Relaxed structures: Zn0.125Cd0.875Te/Cd0.4375Mg0.5625S0.125Te0.875 on Zn0.25Cd0.75Te(001)

Each layer is strained to the substrate's lattice, and an alloy is one quasirandom cell.

Bulk Cd0.4375Mg0.5625S0.125Te0.875, strained in its (001) plane (7 Cd, 9 Mg, 2 S and 14 Te atoms), relaxed in r2SCAN+rVV10:
32
Lattice="9.0764 0 0 0 9.0764 0 0 0 12.682" pbc="T T T"
Cd 4.541 0.147 0.639
Mg 4.361 4.363 0.774
Cd 9.065 9.073 0.754
Mg 0.2 4.512 0.943
S 2.321 4.501 2.241
Te 6.778 4.549 2.244
Te 2.299 0.016 2.337
Te 6.769 9.061 2.365
Cd 2.277 2.43 3.816
Cd 2.309 6.629 3.775
Cd 6.804 2.313 3.934
Mg 6.806 6.757 3.928
Te 0.036 2.329 5.529
Te 4.502 2.299 5.546
Te 0.029 6.749 5.502
Te 4.539 6.779 5.515
Cd 0.004 0.011 7.145
Mg 4.538 9.072 7.104
Mg 4.54 4.547 7.153
Mg 9.075 4.529 7.21
Te 2.323 0.006 8.769
Te 6.758 0.062 8.808
Te 2.296 4.537 8.758
Te 6.78 4.51 8.78
Mg 2.273 6.808 10.335
Mg 6.794 6.805 10.341
Cd 2.412 2.272 10.452
Mg 6.587 2.324 10.51
Te 9.055 2.339 11.904
S 4.544 2.358 11.949
Te 0.012 6.716 11.913
Te 4.52 6.745 11.936

A superlattice of the two layers (32 Cd, 12 Mg, 3 S, 45 Te and 4 Zn atoms), relaxed in r2SCAN:
96
Lattice="9.0764 0 0 0 9.0764 0 0 0 38.6636" pbc="T T T"
Cd 4.536 0.005 0.79
Cd 9.054 4.56 0.821
Zn 0.015 9.075 0.772
Cd 4.575 4.522 0.874
Te 2.166 9.063 2.329
Te 6.917 0.098 2.365
Te 6.828 4.443 2.543
Te 2.264 4.544 2.452
Cd 2.257 2.23 4.045
Zn 6.84 2.225 4.008
Cd 6.829 6.862 4.018
Cd 2.255 6.84 4.061
Te 4.657 2.246 5.561
Te 8.972 2.256 5.602
Te 4.551 6.813 5.682
Te 9.07 6.807 5.717
Cd 4.557 0.03 7.311
Cd 9.062 0.029 7.329
Cd 4.56 4.495 7.31
Cd 9.062 4.497 7.327
Te 2.273 0.007 8.967
Te 2.267 4.527 8.997
Te 6.815 4.531 9.023
Te 6.806 9.075 8.996
Cd 2.24 2.248 10.671
Cd 6.834 2.249 10.674
Cd 2.241 6.826 10.677
Cd 6.83 6.82 10.677
Te 4.541 2.252 12.291
Te 4.547 6.819 12.318
Te 9.071 2.156 12.386
Te 9.06 6.927 12.409
Cd 4.569 4.52 13.941
Cd 9.056 4.531 13.924
Cd 4.596 0.014 14
Zn 9.041 0.022 13.978
Te 2.169 0.006 15.465
Te 2.27 4.536 15.54
Te 6.923 0.093 15.633
Te 6.816 4.434 15.635
Cd 2.252 2.243 17.172
Zn 6.835 2.288 17.192
Cd 2.25 6.838 17.15
Cd 6.832 6.785 17.206
Te 4.628 2.329 18.721
Te 8.995 2.35 18.764
Te 4.512 6.737 18.818
Te 0.032 6.72 18.866
Cd 4.565 0.025 20.33
Cd 9.048 0.025 20.338
Mg 0.193 4.505 20.549
Mg 4.35 4.509 20.505
S 2.28 4.524 21.905
Te 6.801 4.576 21.908
Te 2.269 0.016 21.967
Te 6.806 9.047 22.033
Cd 2.274 2.422 23.464
Cd 2.252 6.66 23.453
Cd 6.799 2.317 23.579
Mg 6.819 6.767 23.6
Te 0.03 2.331 25.188
Te 4.501 2.298 25.197
Te 0.006 6.759 25.209
Te 4.529 6.789 25.155
Cd 9.072 0.032 26.838
Mg 4.55 4.556 26.788
Mg 4.544 9.07 26.757
Mg 9.062 4.522 26.87
Te 2.337 0.011 28.436
Te 2.302 4.548 28.392
Te 6.769 4.491 28.438
Te 6.74 0.053 28.492
Mg 2.289 6.803 29.987
Mg 6.783 6.778 30.002
Cd 2.412 2.296 30.1
Mg 6.577 2.319 30.19
S 4.536 2.369 31.623
Te 9.055 2.356 31.561
Te 0.017 6.702 31.55
Te 4.518 6.712 31.607
Cd 4.528 0.135 32.961
Cd 9.068 9.066 33.06
Mg 4.357 4.346 33.162
Mg 0.209 4.522 33.291
S 2.303 4.508 34.614
Te 6.801 4.542 34.609
Te 2.291 0.01 34.663
Te 6.769 9.062 34.669
Cd 2.24 2.411 36.163
Cd 2.29 6.65 36.152
Mg 6.808 6.78 36.24
Cd 6.846 2.286 36.28
Te 4.509 2.302 37.83
Te 4.558 6.763 37.836
Te 0.039 2.202 37.928
Te 9.074 6.889 37.868
